Relaxed point defects in Zn2Co3O8 (P63mc)

Each is one defect in a periodic cell, named by the atoms that it adds and removes. Nearby atoms may have rearranged, and its site needn't be the most stable one. Unless it was free, the lattice is the bulk crystal's, which may come from another functional.

One O vacancy (Co24O63Zn16), relaxed in r2SCAN+U:
103
Lattice="5.6447 0 9.2151 0 0 -18.4302 -5.6447 9.777 0" pbc="T T T"
O -2.802 4.932 -17.691
O -0.019 1.562 -15.823
O -2.834 6.431 -15.783
O -4.333 9.032 -15.827
Zn -2.83 8.145 -14.782
Zn 0.21 3.14 -14.673
O -1.224 2.531 -13.253
O 0.023 4.683 -13.245
O -4.07 7.409 -13.201
O -1.554 7.418 -13.202
O -2.814 9.573 -13.208
O 1.325 2.495 -13.147
O -2.804 4.881 -13.144
O -5.638 9.766 -13.127
Co -1.417 4.079 -12.164
Co -2.807 6.482 -12.151
Co 0.008 1.583 -12.135
Co 1.456 4.085 -12.128
Co -4.253 8.959 -12.146
Co -1.381 8.967 -12.138
O 1.323 0.737 -11.226
O 0.003 3.255 -11.166
O -1.468 5.641 -11.247
O -2.816 8.133 -11.154
Zn 2.811 1.625 -10.169
Zn 0.006 6.512 -10.15
Zn -0.04 3.27 -9.217
Zn -2.816 8.148 -9.207
O 1.468 2.243 -8.713
O 2.835 0.183 -8.607
O 0.003 5.069 -8.578
O -1.255 7.244 -8.593
O 1.252 7.259 -8.585
O 5.631 0.018 -8.511
O 4.089 2.41 -8.546
Co 1.359 0.796 -7.563
Co 2.727 3.275 -7.614
Co 4.233 0.816 -7.533
Co -1.44 5.693 -7.528
Co 1.439 5.715 -7.5
Co -0.011 8.19 -7.529
O -0.017 1.536 -6.637
O 2.775 1.625 -6.567
O -1.51 4.125 -6.61
O 1.516 4.131 -6.575
O -2.83 6.427 -6.614
O -4.319 9.012 -6.627
O -1.339 9.026 -6.616
O -0.014 6.534 -6.537
Zn 0.015 3.267 -5.575
Zn -2.832 8.152 -5.568
Zn 2.832 1.622 -4.621
Zn 0.003 6.516 -4.596
O -1.233 2.54 -3.991
O 1.265 2.526 -3.995
O 0.01 4.707 -3.987
O -4.073 7.418 -3.99
O -1.568 7.42 -3.994
O -2.82 9.593 -3.993
O -2.809 4.882 -3.904
Co 0.01 1.6 -2.928
Co -1.418 4.088 -2.925
Co 1.45 4.08 -2.941
Co -2.815 6.49 -2.93
Co -4.253 8.972 -2.93
Co -1.386 8.969 -2.933
O 1.333 0.761 -2.012
O 4.315 0.766 -2.023
O 2.845 3.341 -2.038
O 1.517 5.641 -2.015
O -1.485 5.657 -2.012
O 0.001 8.233 -2.022
O 0.019 3.258 -1.944
O -2.822 8.147 -1.947
Zn 2.815 1.635 -0.952
Zn 0.016 6.507 -0.953
Zn 0.004 3.279 -0.003
Zn -2.849 8.176 -0.003
O -1.233 7.331 0.549
O 2.794 0.199 0.619
O 1.555 2.365 0.619
O 4.044 2.369 0.619
O -0.014 5.07 0.64
O 1.258 7.247 0.613
O 5.615 0.006 0.681
O 2.812 4.894 0.705
Co -1.445 5.824 1.617
Co 1.371 0.817 1.685
Co 4.237 0.812 1.674
Co 2.806 3.294 1.686
Co 1.42 5.706 1.681
Co -0.006 8.201 1.666
O 1.461 4.127 2.602
O -1.338 9.024 2.585
O 2.805 1.64 2.677
O -0.01 6.551 2.659
Zn 2.883 1.595 4.62
Zn 0.01 6.513 4.606
O 0.001 9.773 5.306
O 4.314 0.77 7.199
O 2.842 3.367 7.226
O 1.497 5.653 7.199
O 0.008 8.239 7.209
